Relaxed structures from a DFT study of randomly placed interstitial B atoms in Cu (Fm-3m); 2.9 per 100 lattice sites

They can include metastable forms, forms that only their symmetry keeps from distorting, and reference structures, such as a clean host or a free molecule. Many lattices were held, and may come from another functional. Learned potentials proposed many of the starting structures, and made any amorphous part.

A periodic cell (208 Cu atoms), relaxed in PBEsol with the lattice free:
208
Lattice="3.5566 -8.9101 8.9147 3.5546 -7.1277 -10.6966 12.4675 5.3559 0.0021" pbc="T T T"
Cu 5.336 -7.127 -8.913
Cu 7.117 -5.343 -8.912
Cu 10.678 -5.341 -8.911
Cu 8.899 -3.56 -8.912
Cu 12.46 -3.557 -8.912
Cu 16.021 -3.554 -8.911
Cu 14.242 -1.774 -8.912
Cu 5.335 -8.909 -7.13
Cu 8.896 -8.907 -7.129
Cu 3.555 -7.128 -7.131
Cu 7.116 -7.126 -7.129
Cu 10.677 -7.123 -7.128
Cu 5.337 -5.345 -7.13
Cu 8.898 -5.342 -7.129
Cu 12.459 -5.339 -7.128
Cu 16.02 -5.337 -7.128
Cu 7.119 -3.561 -7.13
Cu 10.68 -3.558 -7.129
Cu 14.241 -3.556 -7.128
Cu 12.462 -1.775 -7.129
Cu 14.244 0.009 -7.129
Cu 5.333 -10.692 -5.347
Cu 8.895 -10.69 -5.347
Cu 7.115 -8.909 -5.347
Cu 10.676 -8.906 -5.346
Cu 5.336 -7.127 -5.347
Cu 8.897 -7.125 -5.346
Cu 12.458 -7.122 -5.345
Cu 16.019 -7.119 -5.345
Cu 3.557 -5.345 -5.348
Cu 7.118 -5.343 -5.347
Cu 10.678 -5.34 -5.346
Cu 14.24 -5.338 -5.345
Cu 1.777 -3.564 -5.349
Cu 5.338 -3.561 -5.348
Cu 8.899 -3.559 -5.347
Cu 12.46 -3.556 -5.345
Cu 16.022 -3.554 -5.345
Cu 7.12 -1.777 -5.348
Cu 10.681 -1.775 -5.347
Cu 14.242 -1.773 -5.346
Cu 12.463 0.008 -5.347
Cu 8.894 -12.472 -3.564
Cu 7.114 -10.691 -3.564
Cu 10.676 -10.689 -3.564
Cu 14.237 -10.687 -3.563
Cu 5.335 -8.909 -3.564
Cu 8.896 -8.908 -3.564
Cu 12.457 -8.905 -3.563
Cu 16.018 -8.902 -3.563
Cu 3.555 -7.127 -3.565
Cu 7.117 -7.125 -3.564
Cu 10.678 -7.123 -3.563
Cu 14.239 -7.121 -3.563
Cu 17.8 -7.119 -3.563
Cu 5.337 -5.343 -3.565
Cu 8.898 -5.341 -3.564
Cu 12.459 -5.339 -3.563
Cu 16.021 -5.337 -3.563
Cu 3.558 -3.562 -3.566
Cu 7.119 -3.56 -3.565
Cu 10.68 -3.557 -3.563
Cu 14.241 -3.555 -3.563
Cu 5.34 -1.778 -3.566
Cu 8.901 -1.776 -3.565
Cu 12.462 -1.773 -3.563
Cu 7.122 0.005 -3.565
Cu 10.682 0.007 -3.564
Cu 14.244 0.01 -3.563
Cu 12.464 1.791 -3.564
Cu 8.893 -14.255 -1.781
Cu 7.114 -12.473 -1.782
Cu 10.675 -12.471 -1.781
Cu 14.236 -12.469 -1.78
Cu 5.334 -10.692 -1.782
Cu 8.895 -10.69 -1.781
Cu 12.457 -10.688 -1.781
Cu 16.018 -10.685 -1.78
Cu 7.115 -8.908 -1.782
Cu 10.677 -8.906 -1.781
Cu 14.238 -8.904 -1.781
Cu 17.799 -8.901 -1.78
Cu 5.336 -7.126 -1.782
Cu 8.897 -7.124 -1.781
Cu 12.459 -7.122 -1.781
Cu 16.02 -7.12 -1.78
Cu 3.557 -5.344 -1.782
Cu 7.118 -5.342 -1.782
Cu 10.679 -5.34 -1.781
Cu 14.241 -5.338 -1.78
Cu 1.778 -3.563 -1.783
Cu 5.339 -3.56 -1.782
Cu 8.9 -3.558 -1.782
Cu 12.461 -3.556 -1.781
Cu 16.022 -3.554 -1.78
Cu 3.56 -1.779 -1.783
Cu 7.121 -1.777 -1.782
Cu 10.681 -1.775 -1.781
Cu 14.243 -1.772 -1.78
Cu 5.342 0.004 -1.782
Cu 8.903 0.006 -1.781
Cu 12.463 0.009 -1.781
Cu 10.684 1.79 -1.781
Cu 12.466 3.574 -1.781
Cu 7.113 -14.256 0.001
Cu 8.895 -12.472 0.001
Cu 7.115 -10.691 0.001
Cu 10.676 -10.688 0.002
Cu 14.238 -10.686 0.002
Cu 5.335 -8.909 0
Cu 8.897 -8.907 0.001
Cu 12.458 -8.905 0.002
Cu 16.02 -8.903 0.003
Cu 3.556 -7.127 0
Cu 7.117 -7.125 0.001
Cu 10.678 -7.123 0.001
Cu 14.24 -7.121 0.002
Cu 17.801 -7.118 0.003
Cu 5.338 -5.343 0
Cu 8.899 -5.341 0.001
Cu 12.46 -5.339 0.001
Cu 16.021 -5.337 0.002
Cu 3.559 -3.562 0
Cu 7.12 -3.559 0.001
Cu 10.681 -3.557 0.002
Cu 14.242 -3.555 0.002
Cu 1.779 -1.781 0
Cu 5.341 -1.778 0.001
Cu 8.901 -1.776 0.002
Cu 12.462 -1.774 0.002
Cu 0 0 0
Cu 3.561 0.002 0.001
Cu 7.123 0.005 0.002
Cu 10.683 0.007 0.002
Cu 14.244 0.011 0.002
Cu 5.343 1.785 0.001
Cu 8.904 1.788 0.002
Cu 12.465 1.791 0.002
Cu 10.686 3.572 0.002
Cu 7.114 -12.473 1.784
Cu 5.335 -10.691 1.783
Cu 8.896 -10.689 1.784
Cu 12.457 -10.687 1.785
Cu 7.116 -8.908 1.783
Cu 10.678 -8.905 1.783
Cu 14.239 -8.903 1.785
Cu 5.337 -7.126 1.783
Cu 8.898 -7.124 1.783
Cu 12.46 -7.122 1.784
Cu 16.021 -7.119 1.785
Cu 3.558 -5.344 1.783
Cu 7.119 -5.342 1.783
Cu 10.68 -5.34 1.784
Cu 14.241 -5.338 1.785
Cu 1.778 -3.564 1.783
Cu 5.34 -3.561 1.784
Cu 8.901 -3.559 1.784
Cu 12.462 -3.557 1.785
Cu 16.022 -3.554 1.785
Cu 3.56 -1.78 1.784
Cu 7.121 -1.778 1.785
Cu 10.682 -1.775 1.785
Cu 14.243 -1.773 1.785
Cu 5.342 0.003 1.785
Cu 8.903 0.006 1.786
Cu 12.464 0.009 1.785
Cu 10.685 1.79 1.786
Cu 7.116 -10.69 3.566
Cu 5.336 -8.909 3.566
Cu 8.898 -8.906 3.566
Cu 12.459 -8.904 3.567
Cu 3.557 -7.127 3.566
Cu 7.118 -7.125 3.566
Cu 10.679 -7.123 3.566
Cu 14.24 -7.12 3.567
Cu 5.339 -5.344 3.566
Cu 8.9 -5.342 3.567
Cu 12.461 -5.339 3.567
Cu 16.022 -5.337 3.568
Cu 3.559 -3.563 3.566
Cu 7.121 -3.561 3.567
Cu 10.681 -3.558 3.568
Cu 14.242 -3.555 3.568
Cu 8.902 -1.777 3.568
Cu 12.463 -1.774 3.568
Cu 10.684 0.007 3.569
Cu 14.245 0.01 3.568
Cu 5.335 -10.691 5.349
Cu 7.117 -8.907 5.349
Cu 5.338 -7.126 5.349
Cu 8.899 -7.124 5.349
Cu 3.558 -5.345 5.349
Cu 7.12 -5.343 5.349
Cu 12.46 -7.122 5.35
Cu 10.681 -5.341 5.35
Cu 14.242 -5.338 5.35
Cu 8.901 -3.56 5.35
Cu 12.462 -3.557 5.35
Cu 16.023 -3.554 5.35
Cu 10.683 -1.776 5.351
Cu 14.244 -1.773 5.351
Cu 5.337 -8.909 7.131
Cu 3.557 -7.128 7.132
Cu 7.119 -7.126 7.132
Cu 10.68 -7.123 7.133
Cu 8.9 -5.342 7.133
Cu 12.462 -5.339 7.133
Cu 14.243 -3.555 7.133
